Relaxed structures from a DFT study of CH3Cl adsorbed on Si-terminated NbSi2(10-12)

They can include metastable forms and reference structures, such as a clean host or a free molecule. Learned potentials proposed many of the starting structures, and made any amorphous part.

A slab (CClH3Nb27Si60), relaxed in rev-vdW-DF2 with the first 45 atoms held:
92
Lattice="14.3393 0 0 -4.658 10.7008 0 0 0 25" pbc="T T F"
Si 10.837 1.617 6
Si 6.56 2.243 6.037
Si -0.275 5.184 6
Si 9.787 5.81 6.037
Si 2.952 8.751 6
Si -1.325 9.377 6.037
Si 13.782 0.504 6.487
Si 2.67 4.071 6.487
Si 5.897 7.638 6.487
Nb 8.364 0.541 6.881
Si 4.105 1.081 6.863
Nb 11.592 4.108 6.881
Si 7.332 4.648 6.863
Nb 0.479 7.674 6.881
Si 10.559 8.215 6.863
Nb 0.284 2.986 7.313
Nb 3.511 6.553 7.313
Nb 6.738 10.12 7.313
Nb 1.702 0.082 7.744
Nb 4.929 3.648 7.744
Nb 8.156 7.215 7.744
Si 9.119 3.031 7.763
Si -1.993 6.598 7.763
Si 1.234 10.165 7.763
Si 12.238 1.901 8.138
Si 1.126 5.468 8.138
Si 4.353 9.035 8.138
Si 6.803 2.023 8.588
Si 2.526 2.649 8.626
Si 10.03 5.59 8.588
Si 5.753 6.216 8.626
Si -1.082 9.157 8.588
Si 8.981 9.783 8.626
Si 9.748 0.911 9.076
Si -1.364 4.478 9.076
Si 1.863 8.045 9.076
Nb 4.331 0.947 9.47
Si 0.071 1.487 9.451
Nb 7.558 4.514 9.47
Si 3.298 5.054 9.451
Nb 10.785 8.081 9.47
Si 6.525 8.621 9.451
Nb 10.589 3.393 9.901
Nb -0.523 6.96 9.901
Nb 2.704 10.526 9.901
Nb 12.007 0.492 10.31
Si 5.083 3.419 10.323
Nb 0.894 4.058 10.309
Si 8.33 6.994 10.344
Nb 4.115 7.63 10.305
Si -2.804 10.553 10.324
Si 8.221 2.305 10.711
Si 11.437 5.877 10.723
Si 0.334 9.438 10.708
Si 12.832 3.068 11.182
Si 5.931 5.977 11.199
Si 1.725 6.636 11.176
Si 4.946 10.209 11.184
Si 2.726 2.428 11.255
Si 9.175 9.546 11.261
Si 5.71 1.323 11.707
Si 8.926 4.9 11.736
Si -2.186 8.446 11.722
Nb 0.309 1.385 12.032
Nb 3.533 4.947 12.033
Nb 6.743 8.511 12.03
Si 10.457 1.897 12.21
Si -0.634 5.449 12.195
Si 2.578 9.031 12.21
Nb 3.362 0.201 12.407
Nb 6.58 3.764 12.411
Nb 9.8 7.338 12.493
Si 12.254 0.21 12.945
Nb 7.964 0.886 12.866
Si 1.161 3.79 12.947
Nb 11.196 4.442 12.865
Si 4.386 7.347 12.938
Nb 0.086 8.018 12.861
Si 4.207 2.635 13.206
Si 7.303 6.209 13.171
Si -3.657 9.813 13.184
Si 12.791 2.568 13.575
Si 8.927 3.282 13.608
Si 1.707 6.169 13.57
Si -2.131 6.817 13.587
Si 4.89 9.71 13.577
Si 1.039 10.428 13.602
Cl 9.431 7.096 15.382
H 7.463 8.429 15.489
H 8.964 9.39 15.78
C 8.427 8.463 16.01
H 8.316 8.308 17.087

A slab (CClH3Nb27Si60), relaxed in rev-vdW-DF2 with the first 45 atoms held:
92
Lattice="14.3393 0 0 -4.658 10.7008 0 0 0 25" pbc="T T F"
Si 10.837 1.617 6
Si 6.56 2.243 6.037
Si -0.275 5.184 6
Si 9.787 5.81 6.037
Si 2.952 8.751 6
Si -1.325 9.377 6.037
Si 13.782 0.504 6.487
Si 2.67 4.071 6.487
Si 5.897 7.638 6.487
Nb 8.364 0.541 6.881
Si 4.105 1.081 6.863
Nb 11.592 4.108 6.881
Si 7.332 4.648 6.863
Nb 0.479 7.674 6.881
Si 10.559 8.215 6.863
Nb 0.284 2.986 7.313
Nb 3.511 6.553 7.313
Nb 6.738 10.12 7.313
Nb 1.702 0.082 7.744
Nb 4.929 3.648 7.744
Nb 8.156 7.215 7.744
Si 9.119 3.031 7.763
Si -1.993 6.598 7.763
Si 1.234 10.165 7.763
Si 12.238 1.901 8.138
Si 1.126 5.468 8.138
Si 4.353 9.035 8.138
Si 6.803 2.023 8.588
Si 2.526 2.649 8.626
Si 10.03 5.59 8.588
Si 5.753 6.216 8.626
Si -1.082 9.157 8.588
Si 8.981 9.783 8.626
Si 9.748 0.911 9.076
Si -1.364 4.478 9.076
Si 1.863 8.045 9.076
Nb 4.331 0.947 9.47
Si 0.071 1.487 9.451
Nb 7.558 4.514 9.47
Si 3.298 5.054 9.451
Nb 10.785 8.081 9.47
Si 6.525 8.621 9.451
Nb 10.589 3.393 9.901
Nb -0.523 6.96 9.901
Nb 2.704 10.526 9.901
Nb 12.007 0.494 10.309
Si 5.086 3.435 10.318
Nb 0.894 4.065 10.313
Si 8.309 6.991 10.319
Nb 4.119 7.63 10.313
Si -2.8 10.559 10.319
Si 8.222 2.306 10.707
Si 11.448 5.871 10.708
Si 0.337 9.435 10.743
Si 2.73 2.436 11.247
Si 12.838 3.067 11.182
Si 1.718 6.652 11.189
Si 4.951 10.203 11.18
Si 5.958 6.004 11.254
Si 9.182 9.569 11.251
Si 5.721 1.347 11.677
Si 8.934 4.896 11.711
Si -2.155 8.463 11.715
Nb 0.314 1.383 12.035
Nb 3.544 4.951 12.028
Nb 6.767 8.521 12.036
Si 10.463 1.9 12.21
Si -0.64 5.462 12.217
Si 2.574 9.042 12.235
Nb 3.359 0.221 12.406
Nb 6.586 3.779 12.405
Nb 9.811 7.342 12.396
Si 12.274 0.222 12.945
Nb 7.971 0.895 12.865
Si 1.165 3.761 12.95
Nb 11.192 4.444 12.861
Si 4.389 7.367 12.945
Nb 0.095 8.018 12.951
Si 4.204 2.643 13.202
Si 7.427 6.205 13.212
Si -3.675 9.771 13.199
Si 12.796 2.587 13.576
Si 8.917 3.298 13.605
Si 1.723 6.106 13.553
Si -2.234 6.828 13.557
Si 4.934 9.747 13.576
Si 1.031 10.517 13.574
Cl 0.238 8.182 15.728
H -0.978 10.217 15.961
H -2.038 8.761 16.108
C -1.087 9.22 16.402
H -0.954 9.234 17.487

A slab (CClH3Nb27Si60), relaxed in rev-vdW-DF2 with the first 45 atoms held:
92
Lattice="14.3393 0 0 -4.658 10.7008 0 0 0 25" pbc="T T F"
Si 10.837 1.617 6
Si 6.56 2.243 6.037
Si -0.275 5.184 6
Si 9.787 5.81 6.037
Si 2.952 8.751 6
Si -1.325 9.377 6.037
Si 13.782 0.504 6.487
Si 2.67 4.071 6.487
Si 5.897 7.638 6.487
Nb 8.364 0.541 6.881
Si 4.105 1.081 6.863
Nb 11.592 4.108 6.881
Si 7.332 4.648 6.863
Nb 0.479 7.674 6.881
Si 10.559 8.215 6.863
Nb 0.284 2.986 7.313
Nb 3.511 6.553 7.313
Nb 6.738 10.12 7.313
Nb 1.702 0.082 7.744
Nb 4.929 3.648 7.744
Nb 8.156 7.215 7.744
Si 9.119 3.031 7.763
Si -1.993 6.598 7.763
Si 1.234 10.165 7.763
Si 12.238 1.901 8.138
Si 1.126 5.468 8.138
Si 4.353 9.035 8.138
Si 6.803 2.023 8.588
Si 2.526 2.649 8.626
Si 10.03 5.59 8.588
Si 5.753 6.216 8.626
Si -1.082 9.157 8.588
Si 8.981 9.783 8.626
Si 9.748 0.911 9.076
Si -1.364 4.478 9.076
Si 1.863 8.045 9.076
Nb 4.331 0.947 9.47
Si 0.071 1.487 9.451
Nb 7.558 4.514 9.47
Si 3.298 5.054 9.451
Nb 10.785 8.081 9.47
Si 6.525 8.621 9.451
Nb 10.589 3.393 9.901
Nb -0.523 6.96 9.901
Nb 2.704 10.526 9.901
Nb 12.006 0.494 10.309
Si 5.087 3.435 10.317
Nb 0.894 4.065 10.312
Si 8.309 6.991 10.318
Nb 4.118 7.631 10.314
Si -2.8 10.56 10.319
Si 8.223 2.307 10.706
Si 11.447 5.87 10.709
Si 0.338 9.434 10.743
Si 2.727 2.435 11.246
Si 12.838 3.067 11.182
Si 1.717 6.651 11.188
Si 9.182 9.569 11.25
Si 4.951 10.203 11.178
Si 5.959 6.003 11.252
Si 5.721 1.348 11.676
Si 8.933 4.896 11.711
Si -2.156 8.465 11.712
Nb 0.313 1.383 12.036
Nb 3.544 4.95 12.025
Nb 6.766 8.521 12.036
Si 10.464 1.899 12.211
Si -0.64 5.461 12.219
Si 2.577 9.04 12.238
Nb 3.356 0.221 12.403
Nb 6.586 3.779 12.405
Nb 9.808 7.343 12.394
Si 12.276 0.221 12.945
Nb 7.969 0.895 12.862
Si 1.171 3.759 12.95
Nb 11.191 4.442 12.861
Si 4.395 7.362 12.947
Nb 0.093 8.02 12.96
Si 4.204 2.643 13.199
Si 7.425 6.204 13.212
Si -3.676 9.771 13.2
Si 1.727 6.108 13.55
Si 12.796 2.586 13.576
Si 8.917 3.297 13.604
Si -2.245 6.829 13.553
Si 4.931 9.746 13.573
Si 1.026 10.515 13.57
Cl -0.149 8.151 15.695
H 2.138 7.717 16.185
H 1.775 9.49 16.17
C 1.441 8.501 16.504
H 1.258 8.474 17.582

A slab (CClH3Nb27Si60), relaxed in rev-vdW-DF2 with the first 45 atoms held:
92
Lattice="14.3393 0 0 -4.658 10.7008 0 0 0 25" pbc="T T F"
Si 10.837 1.617 6
Si 6.56 2.243 6.037
Si -0.275 5.184 6
Si 9.787 5.81 6.037
Si 2.952 8.751 6
Si -1.325 9.377 6.037
Si 13.782 0.504 6.487
Si 2.67 4.071 6.487
Si 5.897 7.638 6.487
Nb 8.364 0.541 6.881
Si 4.105 1.081 6.863
Nb 11.592 4.108 6.881
Si 7.332 4.648 6.863
Nb 0.479 7.674 6.881
Si 10.559 8.215 6.863
Nb 0.284 2.986 7.313
Nb 3.511 6.553 7.313
Nb 6.738 10.12 7.313
Nb 1.702 0.082 7.744
Nb 4.929 3.648 7.744
Nb 8.156 7.215 7.744
Si 9.119 3.031 7.763
Si -1.993 6.598 7.763
Si 1.234 10.165 7.763
Si 12.238 1.901 8.138
Si 1.126 5.468 8.138
Si 4.353 9.035 8.138
Si 6.803 2.023 8.588
Si 2.526 2.649 8.626
Si 10.03 5.59 8.588
Si 5.753 6.216 8.626
Si -1.082 9.157 8.588
Si 8.981 9.783 8.626
Si 9.748 0.911 9.076
Si -1.364 4.478 9.076
Si 1.863 8.045 9.076
Nb 4.331 0.947 9.47
Si 0.071 1.487 9.451
Nb 7.558 4.514 9.47
Si 3.298 5.054 9.451
Nb 10.785 8.081 9.47
Si 6.525 8.621 9.451
Nb 10.589 3.393 9.901
Nb -0.523 6.96 9.901
Nb 2.704 10.526 9.901
Nb 12.004 0.497 10.314
Si 5.086 3.426 10.319
Nb 0.895 4.061 10.309
Si 8.313 7.003 10.317
Nb 4.121 7.631 10.311
Si -2.803 10.558 10.318
Si 8.222 2.3 10.746
Si 11.45 5.873 10.706
Si 0.334 9.437 10.706
Si 2.728 2.435 11.25
Si 12.836 3.068 11.178
Si 5.956 6.003 11.247
Si 1.726 6.633 11.18
Si 4.944 10.219 11.191
Si 9.185 9.572 11.254
Si 5.728 1.333 11.715
Si 8.949 4.916 11.673
Si -2.18 8.463 11.71
Nb 0.313 1.387 12.036
Nb 3.541 4.95 12.035
Nb 6.77 8.519 12.028
Si 10.459 1.908 12.235
Si -0.649 5.465 12.21
Si 2.593 9.023 12.214
Nb 3.356 0.208 12.394
Nb 6.584 3.79 12.409
Nb 9.813 7.347 12.405
Si 12.273 0.234 12.947
Si 1.163 3.788 12.945
Nb 11.199 4.463 12.863
Nb 0.078 8.007 12.858
Nb 7.977 0.885 12.957
Si 4.398 7.331 12.95
Si 4.204 2.638 13.202
Si 7.431 6.211 13.2
Si -3.686 9.773 13.212
Si 0.99 10.382 13.538
Si 12.822 2.616 13.574
Si 8.921 3.395 13.576
Si 1.685 6.153 13.574
Si -2.195 6.864 13.604
Si 4.956 9.686 13.559
Cl 7.884 1.353 15.675
H 3.735 9.823 16.334
H 1.956 10.142 16.319
C 2.941 10.525 16.61
H 7.638 0.095 17.669

A slab (CClH3Nb27Si60), relaxed in rev-vdW-DF2 with the first 45 atoms held:
92
Lattice="14.3393 0 0 -4.658 10.7008 0 0 0 25" pbc="T T F"
Si 10.837 1.617 6
Si 6.56 2.243 6.037
Si -0.275 5.184 6
Si 9.787 5.81 6.037
Si 2.952 8.751 6
Si -1.325 9.377 6.037
Si 13.782 0.504 6.487
Si 2.67 4.071 6.487
Si 5.897 7.638 6.487
Nb 8.364 0.541 6.881
Si 4.105 1.081 6.863
Nb 11.592 4.108 6.881
Si 7.332 4.648 6.863
Nb 0.479 7.674 6.881
Si 10.559 8.215 6.863
Nb 0.284 2.986 7.313
Nb 3.511 6.553 7.313
Nb 6.738 10.12 7.313
Nb 1.702 0.082 7.744
Nb 4.929 3.648 7.744
Nb 8.156 7.215 7.744
Si 9.119 3.031 7.763
Si -1.993 6.598 7.763
Si 1.234 10.165 7.763
Si 12.238 1.901 8.138
Si 1.126 5.468 8.138
Si 4.353 9.035 8.138
Si 6.803 2.023 8.588
Si 2.526 2.649 8.626
Si 10.03 5.59 8.588
Si 5.753 6.216 8.626
Si -1.082 9.157 8.588
Si 8.981 9.783 8.626
Si 9.748 0.911 9.076
Si -1.364 4.478 9.076
Si 1.863 8.045 9.076
Nb 4.331 0.947 9.47
Si 0.071 1.487 9.451
Nb 7.558 4.514 9.47
Si 3.298 5.054 9.451
Nb 10.785 8.081 9.47
Si 6.525 8.621 9.451
Nb 10.589 3.393 9.901
Nb -0.523 6.96 9.901
Nb 2.704 10.526 9.901
Nb 12.007 0.495 10.311
Si 5.086 3.425 10.323
Nb 0.894 4.059 10.308
Si 8.312 6.992 10.324
Nb 4.121 7.628 10.31
Si -2.8 10.557 10.322
Si 8.222 2.303 10.712
Si 11.447 5.869 10.713
Si 0.336 9.438 10.712
Si 12.833 3.066 11.179
Si 1.724 6.636 11.181
Si 4.95 10.204 11.181
Si 2.727 2.432 11.256
Si 5.952 5.998 11.257
Si 9.18 9.566 11.259
Si 5.707 1.326 11.711
Si 8.938 4.892 11.711
Si -2.178 8.459 11.711
Nb 0.312 1.385 12.029
Nb 3.536 4.95 12.038
Nb 6.765 8.52 12.037
Si 10.46 1.901 12.211
Si -0.652 5.472 12.214
Si 2.578 9.036 12.217
Nb 3.357 0.204 12.407
Nb 6.586 3.771 12.409
Nb 9.812 7.338 12.411
Si 12.271 0.243 12.946
Nb 7.966 0.887 12.866
Si 1.143 3.801 12.94
Nb 11.199 4.45 12.866
Si 4.383 7.365 12.945
Nb 0.081 8.021 12.867
Si 4.204 2.637 13.208
Si 7.432 6.206 13.206
Si -3.68 9.773 13.211
Si 12.847 2.619 13.587
Si 8.923 3.296 13.607
Si 1.705 6.176 13.578
Si -2.193 6.862 13.609
Si 4.934 9.743 13.577
Si 1.034 10.431 13.606
H 1.952 1.656 15.514
Cl -0.258 1.507 16.383
C 1.454 2.057 16.405
H 1.461 3.152 16.395
H 1.917 1.671 17.318
